Relaxed surfaces of Zr4S8Cu (P3m1)

Miller indices refer to the conventional cell with roughly a = 7.4 Å, c = 6.1 Å. A slab's termination, or an adsorbate's site, needn't be the most stable one. Unless it was free, the lattice is the bulk crystal's, which may come from another functional.

A (0001) slab with H added as an adsorbate (2 Cu, 1 H, 16 S and 8 Zr atoms), relaxed in r2SCAN with the first 13 atoms held:
27
Lattice="7.331 0 0 -3.6655 6.3489 0 0 0 24.815" pbc="T T F"
S 0 2.121 6.261
S 3.666 2.116 6.293
S -1.829 5.288 6.261
S 1.829 5.288 6.261
Zr 0 0 7.654
Zr -1.823 3.18 7.728
Zr 1.823 3.18 7.728
Zr 0 6.338 7.728
S 1.804 1.042 9.218
S 5.527 1.042 9.218
S 0 4.233 9.215
S 3.666 4.265 9.218
Cu 3.666 2.116 10.012
S 0 2.123 12.322
S 3.666 2.121 12.3
S -1.83 5.294 12.323
S 1.83 5.294 12.323
Zr 0 0.005 13.772
Zr -1.815 3.19 13.787
Zr 1.815 3.19 13.787
Zr 0 6.334 13.788
S 1.817 1.054 15.268
S 5.514 1.054 15.268
S 0 4.237 15.252
S 3.666 4.252 15.266
Cu 3.666 2.116 16.066
H 3.666 2.122 17.574

A (0001) slab with H added as an adsorbate (2 Cu, 1 H, 16 S and 8 Zr atoms), relaxed in r2SCAN with the first 13 atoms held:
27
Lattice="7.331 0 0 -3.6655 6.3489 0 0 0 24.815" pbc="T T F"
Cu 3.666 2.116 6.629
S 1.78 1.027 7.001
S 5.552 1.027 7.001
S 0 4.233 7.036
S 3.666 4.294 7.001
Zr -1.805 3.19 8.528
Zr 1.805 3.19 8.528
Zr 0 6.317 8.528
Zr 0 0 8.599
S 0 2.121 10.005
S 3.666 2.116 10.012
S -1.828 5.288 10.005
S 1.828 5.288 10.005
Cu 3.666 2.116 12.307
S 0 4.233 13.02
S 1.801 1.04 13.093
S 5.53 1.04 13.093
S 3.666 4.269 13.093
Zr -1.761 3.216 14.544
Zr 1.761 3.216 14.544
Zr 0 6.266 14.544
Zr 0 0 14.643
S 3.666 2.116 16.016
S 0 2.126 16.051
S -1.825 5.286 16.051
S 1.825 5.286 16.051
H 3.666 2.116 17.364

A (0001) slab with OH added as an adsorbate (2 Cu, 1 H, 1 O, 16 S and 8 Zr atoms), relaxed in r2SCAN with the first 13 atoms held:
28
Lattice="7.331 0 0 -3.6655 6.3489 0 0 0 24.815" pbc="T T F"
S 0 2.121 6.261
S 3.666 2.116 6.293
S -1.829 5.288 6.261
S 1.829 5.288 6.261
Zr 0 0 7.654
Zr -1.823 3.18 7.728
Zr 1.823 3.18 7.728
Zr 0 6.338 7.728
S 1.804 1.042 9.218
S 5.527 1.042 9.218
S 0 4.233 9.215
S 3.666 4.265 9.218
Cu 3.666 2.116 10.012
S -1.69 5.216 12.095
S 3.662 2.107 12.333
S 0.233 2.206 12.354
S 1.865 5.051 12.386
Zr -3.538 6.292 13.365
Zr -1.72 3.122 13.626
Zr 0.096 6.276 13.656
Zr 1.906 3.129 14.352
S 1.803 0.71 15.081
S 3.965 4.417 15.082
S 5.605 0.981 15.16
S -0.101 4.269 15.266
Cu 4.049 2.243 15.976
O 2.308 2.966 16.527
H 1.717 2.356 16.984

A (0001) slab with OH added as an adsorbate (2 Cu, 1 H, 1 O, 16 S and 8 Zr atoms), relaxed in r2SCAN with the first 13 atoms held:
28
Lattice="7.331 0 0 -3.6655 6.3489 0 0 0 24.815" pbc="T T F"
S 0 2.121 6.261
S 3.666 2.116 6.293
S -1.829 5.288 6.261
S 1.829 5.288 6.261
Zr 0 0 7.654
Zr -1.823 3.18 7.728
Zr 1.823 3.18 7.728
Zr 0 6.338 7.728
S 1.804 1.042 9.218
S 5.527 1.042 9.218
S 0 4.233 9.215
S 3.666 4.265 9.218
Cu 3.666 2.116 10.012
S 0.007 2.136 12.312
S 3.675 2.114 12.3
S -1.803 5.277 12.316
S 1.823 5.28 12.312
Zr -3.653 6.346 13.692
Zr -1.81 3.177 13.809
Zr 1.83 3.18 13.801
Zr 0.012 6.333 13.81
S 5.551 1.031 15.243
S 1.805 1.041 15.252
S 0.009 4.23 15.258
S 3.67 4.27 15.252
Cu 3.681 2.111 16.03
O 3.893 1.993 17.838
H 3.187 2.419 18.334

A (0001) slab with OH added as an adsorbate (2 Cu, 1 H, 1 O, 16 S and 8 Zr atoms), relaxed in r2SCAN with the first 13 atoms held:
28
Lattice="7.331 0 0 -3.6655 6.3489 0 0 0 24.815" pbc="T T F"
Cu 3.666 2.116 6.629
S 1.78 1.027 7.001
S 5.552 1.027 7.001
S 0 4.233 7.036
S 3.666 4.294 7.001
Zr -1.805 3.19 8.528
Zr 1.805 3.19 8.528
Zr 0 6.317 8.528
Zr 0 0 8.599
S 0 2.121 10.005
S 3.666 2.116 10.012
S -1.828 5.288 10.005
S 1.828 5.288 10.005
Cu 3.668 2.115 12.308
S 1.803 1.038 13.095
S 5.53 1.039 13.096
S 0.003 4.23 13.074
S 3.668 4.266 13.098
Zr 3.665 0.057 14.422
Zr 1.886 3.14 14.424
Zr 5.45 3.143 14.426
S 3.667 2.113 15.962
S 0.003 2.316 16.1
S -1.642 5.182 16.107
S 1.667 5.193 16.097
Zr -3.657 6.342 16.777
O -3.659 6.345 18.685
H 3.178 6.33 19.504

A (0001) slab (2 Cu, 16 S and 8 Zr atoms), relaxed in r2SCAN with the first 13 atoms held:
26
Lattice="7.331 0 0 -3.6655 6.3489 0 0 0 24.815" pbc="T T F"
S 0 2.121 6.261
S 3.666 2.116 6.293
S -1.829 5.288 6.261
S 1.829 5.288 6.261
Zr 0 0 7.654
Zr -1.823 3.18 7.728
Zr 1.823 3.18 7.728
Zr 0 6.338 7.728
S 1.804 1.042 9.218
S 5.527 1.042 9.218
S 0 4.233 9.215
S 3.666 4.265 9.218
Cu 3.666 2.116 10.012
S 0.039 2.087 12.323
S 3.705 2.099 12.302
S -1.802 5.278 12.324
S 1.88 5.279 12.324
Zr -1.746 3.184 13.774
Zr 1.827 3.181 13.769
Zr -3.627 6.33 13.766
Zr 0.038 6.278 13.776
S 1.82 1.013 15.319
S 5.582 1.015 15.32
S 0.04 4.215 15.285
S 3.702 4.272 15.319
Cu 3.701 2.102 15.665
